Relaxed surfaces of W2Se3S (P3m1)

Miller indices refer to the conventional cell with roughly a = 3.3 Å, c = 12.9 Å. A slab's termination, or an adsorbate's site, needn't be the most stable one. Unless it was free, the lattice is the bulk crystal's, which may come from another functional.

A (0001) slab (1 S, 3 Se and 2 W atoms), relaxed in r2SCAN+rVV10 with the first 2 atoms held:
6
Lattice="3.2659 0 0 -1.633 2.8284 0 0 0 24.4705" pbc="T T F"
S 0 1.886 10.577
Se 1.633 0.943 13.745
Se 0 1.886 7.372
W 1.633 0.943 9.057
W 0 1.886 15.423
Se 1.633 0.943 17.099

A (11-20) slab (8 S, 24 Se and 16 W atoms), relaxed in r2SCAN+rVV10:
48
Lattice="5.6567 0 0 0 12.9819 0 0 0 26.1707" pbc="T T F"
Se 3.063 5.163 6.1
Se 3.975 1.663 7.115
Se 1.891 8.259 7.191
S 1.899 11.501 7.43
W 2.604 3.565 7.648
W 3.511 9.98 7.792
Se 1.085 1.647 8.744
Se 0.832 4.869 8.873
W 0.836 9.863 8.931
Se 4.736 8.093 8.953
W 4.667 3.089 9.085
S 4.764 11.47 9.161
W 1.945 3.177 10.594
Se 3.773 4.888 10.602
Se 1.862 8.163 10.563
Se 3.793 1.445 10.685
W 3.817 9.801 10.651
S 1.868 11.265 10.665
Se 0.968 1.527 12.229
Se 0.97 4.855 12.233
W 4.722 3.195 12.262
Se 4.69 8.061 12.269
W 0.909 9.761 12.289
S 4.706 11.297 12.313
Se 3.796 1.527 13.941
W 1.894 3.195 13.909
Se 3.799 4.855 13.938
Se 1.862 8.061 13.902
W 3.738 9.761 13.882
S 1.878 11.297 13.858
Se 0.965 1.445 15.486
W 0.988 9.801 15.52
S 4.697 11.265 15.505
W 4.774 3.177 15.576
Se 0.945 4.888 15.568
Se 4.69 8.163 15.608
S 1.936 11.47 17.01
W 1.838 3.089 17.086
Se 1.907 8.093 17.218
W 3.664 9.863 17.24
Se 3.661 4.869 17.298
Se 3.913 1.647 17.427
W 0.683 9.98 18.379
W 5.432 3.565 18.523
S 4.727 11.501 18.74
Se 4.72 8.259 18.98
Se 1.146 1.663 19.056
Se 0.234 5.163 20.071

A (10-13) slab (10 S, 30 Se and 20 W atoms), relaxed in r2SCAN+rVV10 with the first 22 atoms held:
60
Lattice="6.5318 0 0 1.633 15.5089 0 0 0 26.5776" pbc="T T F"
W 1.633 5.675 11.45
W 4.899 5.675 11.45
S 3.266 7.462 11.492
S 6.532 7.462 11.492
Se 3.266 11.146 11.647
Se 6.532 11.146 11.647
W 1.633 13.066 11.776
W 4.899 13.066 11.776
Se 1.633 3.23 12.105
Se 4.899 3.23 12.105
Se 3.266 13.954 13.483
Se 6.532 13.954 13.483
W 3.266 4.128 13.818
W 6.532 4.128 13.818
S 1.633 5.915 13.859
S 4.899 5.915 13.859
Se 1.633 9.598 14.015
Se 4.899 9.598 14.015
W 3.266 11.519 14.144
W 6.532 11.519 14.144
Se 3.266 1.683 14.473
Se 6.532 1.683 14.473
Se 1.633 6.447 7.381
Se 1.841 0.405 7.603
Se 4.69 0.406 7.602
S 4.899 8.329 7.989
W 3.221 7.242 9.148
W 6.577 7.243 9.148
Se 4.899 12.63 9.189
Se 1.633 12.786 9.205
S 1.633 8.977 9.274
W 3.402 14.582 9.488
W 6.395 14.582 9.487
Se 3.276 4.8 9.699
Se 6.522 4.801 9.698
Se 6.531 0.03 11.027
Se 3.267 0.096 11.162
Se 1.633 12.362 15.879
Se 4.899 12.396 15.868
W 1.633 2.628 16.168
W 4.899 2.607 16.192
S 3.289 4.397 16.19
S 6.509 4.397 16.19
Se 3.291 7.947 16.357
Se 6.507 7.947 16.357
W 1.634 9.911 16.536
W 4.898 9.954 16.516
Se 1.632 0.183 16.812
Se 4.899 0.188 17.123
Se 3.257 10.81 18.321
Se 6.541 10.809 18.32
W 0.209 1.31 18.493
W 3.056 1.31 18.493
S 1.633 3.188 18.493
S 4.899 2.911 18.633
W 3.535 8.451 18.703
W 6.263 8.451 18.703
Se 1.633 7.039 19.462
Se 1.633 0.266 20.233
Se 4.898 7.695 20.575

A (10-13) slab (10 S, 30 Se and 20 W atoms), relaxed in r2SCAN+rVV10 with the first 22 atoms held:
60
Lattice="6.5318 0 0 1.633 15.5089 0 0 0 26.5776" pbc="T T F"
W 1.633 5.675 11.45
W 4.899 5.675 11.45
S 3.266 7.462 11.492
S 6.532 7.462 11.492
Se 3.266 11.146 11.647
Se 6.532 11.146 11.647
W 1.633 13.066 11.776
W 4.899 13.066 11.776
Se 1.633 3.23 12.105
Se 4.899 3.23 12.105
Se 3.266 13.954 13.483
Se 6.532 13.954 13.483
W 3.266 4.128 13.818
W 6.532 4.128 13.818
S 1.633 5.915 13.859
S 4.899 5.915 13.859
Se 1.633 9.598 14.015
Se 4.899 9.598 14.015
W 3.266 11.519 14.144
W 6.532 11.519 14.144
Se 3.266 1.683 14.473
Se 6.532 1.683 14.473
Se 1.633 6.437 7.384
Se 1.718 0.387 7.618
Se 4.812 0.39 7.62
S 4.899 8.287 7.962
W 3.221 7.236 9.149
W 6.576 7.236 9.149
Se 4.901 12.618 9.186
Se 1.633 12.802 9.195
S 1.633 8.968 9.275
W 3.42 14.586 9.483
W 6.379 14.587 9.485
Se 3.277 4.796 9.7
Se 6.521 4.796 9.7
Se 6.533 0.034 11.012
Se 3.265 0.104 11.173
Se 1.633 12.36 15.879
Se 4.899 12.396 15.868
W 1.633 2.629 16.17
W 4.899 2.608 16.191
S 3.289 4.399 16.19
S 6.509 4.399 16.19
Se 3.294 7.946 16.358
Se 6.507 7.946 16.357
W 1.635 9.909 16.536
W 4.901 9.954 16.517
Se 1.632 0.179 16.806
Se 4.899 0.187 17.126
Se 3.259 10.808 18.32
Se 6.543 10.807 18.32
W 0.214 1.311 18.491
W 3.052 1.31 18.49
S 1.633 3.194 18.496
S 4.899 2.909 18.637
W 3.54 8.45 18.704
W 6.265 8.449 18.703
Se 1.636 7.042 19.462
Se 1.633 0.264 20.231
Se 4.902 7.706 20.584

A (01-13) slab (10 S, 30 Se and 20 W atoms), relaxed in r2SCAN+rVV10 with the first 22 atoms held:
60
Lattice="6.5318 0 0 -1.633 15.5089 0 0 0 26.5776" pbc="T T F"
Se 0 5.437 12.105
Se 3.266 5.437 12.105
W 0 15.475 12.302
W 3.266 15.475 12.302
Se 1.633 13.547 12.436
Se 4.899 13.547 12.436
Se 1.633 9.793 12.637
Se 4.899 9.793 12.637
W 0 7.874 12.765
W 3.266 7.874 12.765
S 1.633 2.269 13.049
S 4.899 2.269 13.049
Se 1.633 6.985 14.473
Se 4.899 6.985 14.473
W 0 1.514 14.669
W 3.266 1.514 14.669
Se 0 15.094 14.804
Se 3.266 15.094 14.804
Se 0 11.341 15.004
Se 3.266 11.341 15.004
W 1.633 9.421 15.133
W 4.899 9.421 15.133
Se 4.899 12.295 5.71
Se 4.899 3.605 6.483
Se 1.633 11.414 6.777
Se 1.632 6.469 7.748
W -0.267 12.737 7.685
W 3.533 12.736 7.686
Se 4.898 6.823 7.874
W -0.243 4.787 8.146
W 3.507 4.787 8.145
S 0.009 14.901 8.344
S 3.258 14.901 8.344
Se 1.633 3.773 9.547
Se 4.897 3.777 9.927
W 1.634 13.978 9.935
Se -0.03 11.993 9.978
Se 3.296 11.992 9.978
W 4.898 14.027 9.962
W 4.899 6.27 10.342
Se 0.026 8.19 10.256
Se 3.239 8.19 10.256
W 1.633 6.255 10.357
S 3.266 0.748 10.713
S 0 0.788 10.728
S 0.003 3.929 15.19
S 3.265 3.868 15.372
W 1.469 3.136 16.858
W 5.064 3.136 16.856
Se -0.009 8.551 16.879
Se 3.275 8.552 16.879
Se 0 1.171 17.279
Se 3.267 1.36 17.253
Se 1.633 12.899 17.376
W 0.031 10.979 17.466
W 3.235 10.98 17.466
S 1.619 4.487 18.48
S 4.918 4.485 18.48
Se 4.899 12.046 18.874
Se 1.633 10.184 19.203
